Relaxed structures: Imma SiB3(110) on Fm-3m Ar(111)

2 cells of SiB3(110) on 8 of Ar(111), with [001] along [1-21]; the film is strained by +2.3% and −2.8% in the plane and +0.2% along its normal. The learned potential PET-MAD placed the film on the substrate, for up to three pairs of terminations. DFT then relaxed up to 6 Å on each side of the interface, with the rest of the substrate held and the rest of the film rigid, and the same atoms of each slab alone.

The interface (56 Ar, 168 B and 56 Si atoms), relaxed in r2SCAN+rVV10:
280
Lattice="0 6.3399 0 -14.6413 0 0 0 0 60.48" pbc="T T F"
Ar -12.845 3.157 7.57
Ar -9.185 3.157 7.57
Ar -5.524 3.157 7.57
Ar -1.864 3.157 7.57
Ar -11.015 6.327 7.57
Ar -7.355 6.327 7.57
Ar -3.694 6.327 7.57
Ar -0.034 6.327 7.57
Ar -12.854 1.038 10.659
Ar -9.193 1.038 10.659
Ar -5.533 1.038 10.659
Ar -1.873 1.038 10.659
Ar -11.024 4.208 10.659
Ar -7.363 4.208 10.659
Ar -3.703 4.208 10.659
Ar -0.043 4.208 10.659
Ar -10.981 2.113 13.799
Ar -7.321 2.113 13.799
Ar -3.66 2.113 13.799
Ar 0 2.113 13.799
Ar -12.811 5.283 13.799
Ar -9.151 5.283 13.799
Ar -5.49 5.283 13.799
Ar -1.83 5.283 13.799
Ar -10.981 0 16.787
Ar -7.321 0 16.787
Ar -3.66 0 16.787
Ar 0 0 16.787
Ar -12.811 3.17 16.787
Ar -9.151 3.17 16.787
Ar -5.49 3.17 16.787
Ar -1.83 3.17 16.787
Ar -12.811 1.057 19.776
Ar -9.151 1.057 19.776
Ar -5.49 1.057 19.776
Ar -1.83 1.057 19.776
Ar -10.981 4.227 19.776
Ar -7.321 4.227 19.776
Ar -3.66 4.227 19.776
Ar 0 4.227 19.776
Ar -9.171 5.195 22.732
Ar -7.264 2.135 22.77
Ar -0.017 2.074 22.795
Ar -12.789 5.299 22.833
Ar -3.639 2.094 22.965
Ar -1.811 5.271 23
Ar -10.921 2.048 23.084
Ar -5.484 5.279 23.096
Ar -7.952 0.259 25.625
Ar -13.202 3.301 25.776
Ar -2.488 3.529 26.231
Ar -4.282 0.384 26.416
Ar -0.628 0.322 26.496
Ar -11.521 0.168 26.615
Ar -9.645 3.35 26.555
Ar -6.118 3.55 26.671
B -8.169 0.427 29.134
B -0.846 3.597 29.14
B -6.789 1.19 29.414
B -14.137 2.772 29.387
B -14.107 4.36 29.412
B -6.819 5.942 29.389
Si -1.918 0.409 29.821
Si -9.24 3.58 29.83
B -0.977 2.124 29.983
B -8.301 5.295 29.98
B -8.237 1.876 30.053
B -0.915 5.047 30.054
Si -3.869 3.946 30.446
B -9.243 0.395 30.521
Si -11.187 0.781 30.46
B -1.922 3.565 30.522
B -5.806 0.375 30.557
B -13.125 3.547 30.557
Si -11.242 3.093 30.69
Si -3.921 6.258 30.686
B -6.712 1.81 31.045
B -14.091 2.074 30.981
B -14.031 4.981 31.045
B -6.772 5.243 30.98
Si -13.171 0.355 31.44
Si -5.851 3.524 31.443
B -0.99 2.582 31.723
B -8.312 5.751 31.721
B -8.271 1.339 31.767
B -0.949 4.51 31.768
B -6.836 0.348 32.061
B -14.155 3.519 32.061
B -3.059 0.346 32.496
B -10.384 3.515 32.497
B -1.62 1.362 32.795
B -8.895 2.571 32.836
B -8.943 4.531 32.794
B -1.573 5.742 32.836
Si -11.289 0.401 32.962
Si -3.966 3.571 32.958
B -3.184 1.8 33.498
B -10.505 4.97 33.499
B -10.425 2.121 33.581
B -3.105 5.291 33.579
Si -13.326 3.104 33.882
Si -6.005 6.274 33.882
B -4.067 0.375 34.034
B -0.706 0.416 34.029
B -11.388 3.544 34.035
B -8.027 3.586 34.028
Si -13.395 0.788 34.154
Si -6.075 3.958 34.153
B -1.677 1.838 34.501
B -8.998 5.008 34.501
B -8.929 2.179 34.562
B -1.608 5.349 34.562
Si -8.156 0.426 35.111
Si -0.836 3.596 35.111
B -3.213 1.381 35.239
B -10.533 4.551 35.239
B -10.485 2.592 35.271
B -3.164 5.762 35.271
B -1.735 0.431 35.588
B -9.056 3.601 35.588
B -12.613 0.428 35.969
B -5.292 3.598 35.969
B -11.125 1.373 36.313
B -3.86 2.59 36.284
B -3.804 4.543 36.313
B -11.181 5.76 36.284
Si -6.179 0.405 36.445
Si -13.5 3.575 36.445
B -12.652 1.833 37.044
B -5.43 2.171 36.993
B -5.332 5.003 37.044
B -12.75 5.341 36.993
Si -0.924 0.834 37.396
Si -8.245 4.004 37.396
B -13.619 0.422 37.515
B -10.29 0.374 37.524
B -2.969 3.544 37.524
B -6.298 3.592 37.515
Si -1.025 3.139 37.645
Si -8.346 6.309 37.645
B -11.158 1.798 38.045
B -3.936 2.134 37.992
B -3.838 4.968 38.045
B -11.257 5.304 37.992
Si -3.089 0.395 38.597
Si -10.41 3.565 38.597
B -5.461 2.595 38.726
B -12.781 5.765 38.726
B -12.724 1.376 38.757
B -5.403 4.546 38.757
B -11.293 0.369 39.066
B -3.972 3.539 39.066
B -7.533 0.369 39.453
B -0.212 3.539 39.453
B -6.103 1.379 39.769
B -13.373 2.587 39.803
B -13.424 4.549 39.769
B -6.052 5.757 39.803
Si -1.111 0.372 39.929
Si -8.431 3.542 39.929
B -7.66 1.79 40.477
B -0.269 2.124 40.526
B -0.339 4.96 40.477
B -7.589 5.293 40.526
Si -3.164 3.139 40.879
Si -10.485 6.309 40.879
B -8.539 0.365 40.996
B -5.227 0.432 41.016
B -1.218 3.535 40.996
B -12.548 3.602 41.016
Si -3.284 0.834 41.128
Si -10.604 4.004 41.128
B -6.176 1.847 41.484
B -13.427 2.179 41.532
B -13.497 5.017 41.484
B -6.107 5.349 41.532
Si -12.655 0.426 42.08
Si -5.334 3.596 42.08
B -7.711 1.381 42.208
B -0.342 2.592 42.241
B -0.39 4.551 42.208
B -7.662 5.762 42.241
B -6.234 0.431 42.557
B -13.554 3.601 42.557
B -2.47 0.428 42.939
B -9.791 3.598 42.939
B -0.982 1.373 43.282
B -8.358 2.59 43.253
B -8.302 4.543 43.282
B -1.038 5.76 43.253
Si -10.678 0.405 43.415
Si -3.357 3.575 43.415
B -2.509 1.833 44.013
B -9.928 2.171 43.962
B -9.83 5.003 44.013
B -2.607 5.341 43.962
Si -5.423 0.834 44.365
Si -12.743 4.004 44.365
B -3.476 0.422 44.484
B -0.147 0.374 44.494
B -7.467 3.544 44.494
B -10.797 3.592 44.484
Si -5.523 3.139 44.614
Si -12.844 6.309 44.614
B -1.015 1.798 45.015
B -8.434 2.134 44.962
B -8.336 4.968 45.015
B -1.114 5.304 44.962
Si -7.588 0.395 45.566
Si -0.267 3.565 45.566
B -2.581 1.376 45.727
B -9.959 2.595 45.696
B -9.902 4.546 45.727
B -2.639 5.765 45.696
B -1.15 0.369 46.036
B -8.471 3.539 46.036
B -12.031 0.369 46.423
B -4.71 3.539 46.423
B -10.601 1.379 46.738
B -3.281 4.549 46.738
B -3.229 2.587 46.772
B -10.55 5.757 46.772
Si -5.609 0.372 46.898
Si -12.93 3.542 46.898
B -12.158 1.79 47.446
B -4.837 4.96 47.446
B -4.767 2.124 47.495
B -12.088 5.293 47.495
Si -7.678 3.146 47.848
Si -0.357 6.316 47.848
B -13.047 0.373 47.974
B -9.703 0.424 47.971
B -5.726 3.543 47.974
B -2.382 3.594 47.971
Si -7.751 0.827 48.125
Si -0.431 3.997 48.125
B -10.666 1.839 48.423
B -3.346 5.009 48.423
B -3.262 2.167 48.489
B -10.583 5.337 48.489
Si -2.463 0.402 48.989
Si -9.784 3.572 48.989
B -12.193 1.391 49.176
B -4.821 2.595 49.208
B -4.872 4.561 49.176
B -12.141 5.765 49.208
B -10.696 0.439 49.492
B -3.375 3.609 49.492
B -6.948 0.45 49.979
B -14.269 3.62 49.979
B -5.454 1.411 50.303
B -12.822 2.596 50.27
B -12.775 4.581 50.303
B -5.501 5.766 50.27
Si -0.582 0.445 50.549
Si -7.903 3.615 50.549
B -7.001 1.904 51.035
B -14.39 2.158 51.002
B -14.321 5.074 51.035
B -7.069 5.328 51.002
Si -9.876 0.836 51.306
Si -2.555 4.005 51.306
Si -9.949 3.133 51.417
Si -2.628 6.303 51.417
B -7.974 0.439 51.485
B -4.539 0.415 51.504
B -11.86 3.585 51.504
B -0.653 3.609 51.485
B -5.454 1.883 52.045
B -12.844 2.09 52.007
B -12.775 5.053 52.045
B -5.523 5.26 52.007
Si -11.827 0.412 52.328
Si -4.506 3.582 52.328
B -6.945 1.231 52.619
B -14.299 2.787 52.61
B -14.265 4.401 52.619
B -6.978 5.956 52.61
B -5.578 0.394 52.873
B -12.899 3.564 52.873

The strained slab of Imma SiB3(110) alone (168 B and 56 Si atoms), relaxed in r2SCAN+rVV10:
224
Lattice="0 6.3399 0 -14.6413 0 0 0 0 38.4" pbc="T T F"
B -8.171 0.42 7.332
B -0.851 3.589 7.332
B -6.791 1.183 7.611
B -14.142 2.764 7.585
B -14.111 4.352 7.611
B -6.822 5.934 7.585
Si -1.919 0.401 8.039
Si -9.24 3.571 8.038
B -0.98 2.118 8.183
B -8.301 5.288 8.183
B -8.238 1.868 8.256
B -0.917 5.038 8.256
Si -11.189 0.764 8.648
Si -3.868 3.934 8.648
B -9.242 0.387 8.724
B -1.921 3.557 8.724
B -5.806 0.367 8.752
B -13.126 3.537 8.752
Si -11.245 3.075 8.883
Si -3.925 6.245 8.883
B -6.71 1.802 9.243
B -14.092 2.065 9.176
B -14.031 4.971 9.243
B -6.771 5.236 9.176
Si -13.17 0.346 9.637
Si -5.849 3.516 9.637
B -0.988 2.574 9.921
B -8.309 5.744 9.921
B -8.267 1.33 9.967
B -0.946 4.5 9.967
B -6.832 0.34 10.257
B -14.153 3.51 10.257
B -3.059 0.336 10.692
B -10.379 3.506 10.692
B -1.619 1.353 10.99
B -8.893 2.561 11.033
B -8.94 4.523 10.99
B -1.572 5.731 11.032
Si -11.287 0.393 11.156
Si -3.966 3.563 11.156
B -3.183 1.791 11.693
B -10.504 4.961 11.693
B -10.424 2.112 11.776
B -3.103 5.282 11.776
Si -13.324 3.094 12.078
Si -6.003 6.264 12.078
B -4.066 0.366 12.229
B -0.705 0.407 12.224
B -11.387 3.536 12.229
B -8.025 3.577 12.224
Si -13.395 0.778 12.35
Si -6.074 3.948 12.35
B -1.677 1.829 12.697
B -8.997 4.999 12.697
B -8.928 2.171 12.757
B -1.607 5.34 12.757
Si -8.155 0.418 13.306
Si -0.834 3.588 13.306
B -3.212 1.372 13.434
B -10.532 4.542 13.434
B -10.483 2.583 13.466
B -3.163 5.753 13.466
B -1.734 0.422 13.782
B -9.055 3.592 13.782
B -12.612 0.419 14.164
B -5.291 3.589 14.164
B -11.123 1.365 14.508
B -3.859 2.581 14.479
B -3.803 4.535 14.508
B -11.18 5.751 14.479
Si -6.178 0.396 14.64
Si -13.499 3.566 14.64
B -12.651 1.824 15.239
B -5.428 2.163 15.188
B -5.33 4.994 15.239
B -12.749 5.333 15.188
Si -0.923 0.825 15.591
Si -8.244 3.995 15.591
B -13.618 0.413 15.71
B -10.289 0.366 15.719
B -2.968 3.536 15.719
B -6.297 3.583 15.71
Si -1.024 3.13 15.84
Si -8.345 6.3 15.84
B -11.157 1.79 16.24
B -3.935 2.125 16.187
B -3.837 4.96 16.24
B -11.256 5.295 16.187
Si -3.088 0.386 16.792
Si -10.409 3.556 16.792
B -5.46 2.587 16.921
B -12.78 5.756 16.921
B -12.723 1.368 16.952
B -5.402 4.537 16.952
B -11.292 0.36 17.261
B -3.971 3.53 17.261
B -7.531 0.36 17.648
B -0.211 3.53 17.648
B -6.102 1.371 17.964
B -13.371 2.578 17.998
B -13.422 4.541 17.964
B -6.051 5.748 17.998
Si -1.11 0.364 18.124
Si -8.43 3.533 18.124
B -7.659 1.782 18.672
B -0.268 2.115 18.721
B -0.338 4.952 18.672
B -7.588 5.285 18.721
Si -3.163 3.131 19.074
Si -10.484 6.301 19.074
B -8.538 0.356 19.191
B -5.226 0.423 19.211
B -1.217 3.526 19.191
B -12.547 3.593 19.211
Si -3.283 0.826 19.323
Si -10.603 3.996 19.323
B -6.175 1.838 19.678
B -13.426 2.171 19.727
B -13.496 5.008 19.678
B -6.105 5.34 19.727
Si -12.653 0.418 20.275
Si -5.333 3.588 20.275
B -7.71 1.372 20.403
B -0.34 2.583 20.436
B -0.389 4.542 20.403
B -7.661 5.753 20.436
B -6.232 0.422 20.752
B -13.553 3.592 20.752
B -2.469 0.419 21.134
B -9.79 3.589 21.134
B -8.357 2.581 21.448
B -1.037 5.751 21.448
B -0.98 1.365 21.477
B -8.301 4.535 21.477
Si -10.676 0.396 21.61
Si -3.356 3.566 21.61
B -2.508 1.824 22.208
B -9.927 2.163 22.157
B -9.829 4.994 22.208
B -2.606 5.333 22.157
Si -5.421 0.825 22.56
Si -12.742 3.995 22.56
B -3.475 0.413 22.679
B -0.145 0.366 22.689
B -7.466 3.536 22.689
B -10.795 3.583 22.679
Si -5.522 3.13 22.809
Si -12.843 6.3 22.809
B -1.014 1.79 23.209
B -8.433 2.125 23.157
B -8.335 4.96 23.209
B -1.113 5.295 23.157
Si -7.586 0.386 23.761
Si -0.266 3.556 23.761
B -2.58 1.368 23.921
B -9.958 2.587 23.891
B -9.9 4.537 23.921
B -2.637 5.756 23.891
B -1.149 0.36 24.23
B -8.47 3.53 24.23
B -12.03 0.36 24.618
B -4.709 3.53 24.618
B -10.6 1.371 24.933
B -3.279 4.541 24.933
B -3.228 2.578 24.967
B -10.549 5.748 24.967
Si -5.608 0.364 25.093
Si -12.929 3.533 25.093
B -12.157 1.782 25.641
B -4.836 4.952 25.641
B -4.766 2.115 25.69
B -12.086 5.285 25.69
Si -7.677 3.138 26.043
Si -0.356 6.307 26.043
B -13.045 0.364 26.169
B -9.701 0.415 26.166
B -5.725 3.534 26.169
B -2.381 3.585 26.166
Si -7.75 0.819 26.32
Si -0.429 3.989 26.32
B -10.665 1.83 26.618
B -3.345 5 26.618
B -3.261 2.159 26.684
B -10.582 5.329 26.684
Si -2.462 0.394 27.184
Si -9.782 3.564 27.184
B -12.191 1.383 27.371
B -4.819 2.587 27.403
B -4.871 4.553 27.371
B -12.14 5.756 27.403
B -10.695 0.431 27.687
B -3.374 3.601 27.687
B -6.947 0.441 28.174
B -14.267 3.611 28.174
B -5.453 1.403 28.498
B -12.82 2.587 28.465
B -12.774 4.573 28.498
B -5.5 5.757 28.465
Si -0.581 0.437 28.744
Si -7.902 3.607 28.744
B -6.999 1.895 29.23
B -14.389 2.149 29.197
B -14.32 5.065 29.23
B -7.068 5.319 29.197
Si -9.875 0.827 29.501
Si -2.554 3.997 29.501
Si -9.948 3.124 29.612
Si -2.627 6.294 29.612
B -7.973 0.43 29.68
B -4.538 0.406 29.698
B -11.858 3.576 29.698
B -0.652 3.6 29.68
B -5.453 1.874 30.24
B -12.842 2.081 30.202
B -12.773 5.044 30.24
B -5.522 5.251 30.202
Si -11.826 0.404 30.523
Si -4.505 3.574 30.523
B -6.944 1.223 30.814
B -14.297 2.778 30.805
B -14.264 4.393 30.814
B -6.977 5.948 30.805
B -5.577 0.386 31.068
B -12.897 3.555 31.068
